Relaxed surfaces of MgZrO3 (R-3)

Miller indices refer to the conventional cell with roughly a = 5.4 Å, c = 14.2 Å. A slab's termination, or an adsorbate's site, needn't be the most stable one. Unless it was free, the lattice is the bulk crystal's, which may come from another functional.

A (11-20) slab (8 Mg, 24 O and 8 Zr atoms), relaxed in r2SCAN:
40
Lattice="5.626 0 0 0.5667 7.7327 0 0 0 25.1409" pbc="T T F"
O 0.165 1.973 7.605
O 3.882 4.646 7.901
O 2.372 6.901 7.873
Zr 4.311 6.465 8.526
Zr 1.498 1.056 8.564
Mg 4.297 2.797 8.578
Mg 1.99 4.958 8.696
O 3.656 0.785 9.095
O 2.159 3.04 9.368
O 5.966 5.787 9.602
O 3.248 5.874 10.236
O 0.827 0.78 10.448
O 4.986 3.093 10.497
Mg 4.469 1.111 11.141
Zr 1.413 2.747 11.23
Zr 4.786 4.952 11.246
Mg 1.621 6.64 11.269
O 1.186 4.634 11.988
O 5.276 6.951 12.044
O 2.918 1.898 12.263
O 0.179 1.968 12.878
O 4.013 4.648 13.097
O 2.477 6.965 13.153
Zr 1.683 1.119 13.911
Mg 2.042 4.959 13.872
Zr 4.503 6.647 13.895
Mg 4.253 2.756 14
O 3.736 0.773 14.644
O 2.27 3.087 14.693
O 6.041 5.725 14.905
O 3.323 5.812 15.539
O 0.938 0.826 15.773
O 5.067 3.082 16.046
Mg 1.673 6.641 16.445
Mg 4.426 1.07 16.562
Zr 1.598 2.81 16.576
Zr 4.978 5.134 16.615
O 5.407 6.953 17.24
O 1.292 4.698 17.268
O 2.932 1.894 17.535

A (11-20) slab (8 Mg, 24 O and 8 Zr atoms), relaxed in r2SCAN:
40
Lattice="5.626 0 0 0.5667 7.7327 0 0 0 26.7118" pbc="T T F"
O 3.331 5.729 8.3
O 1.709 0.728 8.569
O 4.735 2.655 8.618
Mg 3.678 0.894 9.166
Mg 1.777 6.562 9.245
Zr 1.037 2.435 9.31
Zr 4.513 4.667 9.259
O 0.989 4.556 9.375
O 5.258 6.957 10.001
O 2.805 2.095 10.52
O 0.161 1.952 11.057
O 3.973 4.642 11.223
O 2.498 6.916 11.224
Zr 4.607 6.613 11.888
Zr 1.735 1.071 12.026
Mg 4.163 2.731 12.042
Mg 2.11 4.996 12.16
O 3.738 0.714 12.759
O 2.209 3.091 12.886
O 6.035 5.761 13.031
O 3.254 5.838 13.68
O 0.887 0.776 13.826
O 4.985 3.152 13.953
Mg 1.553 6.603 14.552
Mg 4.559 1.135 14.67
Zr 1.361 2.796 14.685
Zr 4.683 4.986 14.824
O 1.166 4.684 15.488
O 5.316 6.957 15.489
O 2.936 1.914 15.655
O 0.291 1.771 16.192
O 4.031 4.642 16.711
O 2.675 7.043 17.336
Zr 2.059 1.431 17.402
Mg 5.045 2.972 17.546
Mg 1.886 5.037 17.467
Zr 4.776 6.932 17.453
O 3.988 1.212 18.094
O 1.388 3.138 18.143
O 5.958 5.87 18.412

A (11-20) slab (12 Mg, 36 O and 12 Zr atoms), relaxed in r2SCAN with the first 22 atoms held:
60
Lattice="5.626 0 0 0.5667 7.7327 0 0 0 30.476" pbc="T T F"
O 2.934 1.939 12.306
O 0.162 1.928 12.835
O 4.003 4.655 13.091
O 2.488 6.972 13.119
Zr 1.669 1.092 13.904
Mg 4.188 2.74 13.904
Mg 2.004 4.992 13.904
Zr 4.524 6.641 13.904
O 3.705 0.76 14.69
O 2.189 3.077 14.717
O 6.031 5.805 14.973
O 3.259 5.794 15.503
O 0.907 0.789 15.759
O 5.017 3.106 15.786
Mg 4.534 1.126 16.572
Zr 1.427 2.774 16.572
Zr 4.765 4.958 16.572
Mg 1.659 6.607 16.572
O 1.176 4.627 17.357
O 5.286 6.944 17.385
O 2.934 1.939 17.641
O 0.162 1.928 18.17
O 0.18 1.991 7.607
O 3.891 4.655 7.901
O 2.386 6.916 7.868
Zr 4.319 6.476 8.523
Zr 1.514 1.072 8.565
Mg 4.31 2.807 8.582
Mg 2 4.965 8.697
O 3.669 0.796 9.1
O 2.17 3.05 9.381
O 5.974 5.796 9.604
O 3.25 5.882 10.229
O 0.844 0.787 10.443
O 4.995 3.105 10.498
Mg 4.488 1.118 11.151
Zr 1.416 2.758 11.24
Zr 4.784 4.965 11.245
Mg 1.624 6.644 11.26
O 1.177 4.638 12.004
O 5.28 6.955 12.048
O 4.009 4.644 18.428
O 2.486 6.961 18.472
Zr 1.681 1.109 19.236
Mg 2.039 4.955 19.216
Zr 4.505 6.635 19.231
Mg 4.234 2.748 19.325
O 3.727 0.762 19.978
O 2.252 3.079 20.033
O 6.039 5.717 20.247
O 3.315 5.803 20.872
O 0.926 0.816 21.095
O 5.053 3.071 21.376
Mg 1.663 6.634 21.779
Mg 4.413 1.059 21.894
Zr 1.583 2.795 21.911
Zr 4.97 5.123 21.953
O 1.277 4.683 22.608
O 5.398 6.944 22.575
O 2.917 1.876 22.869
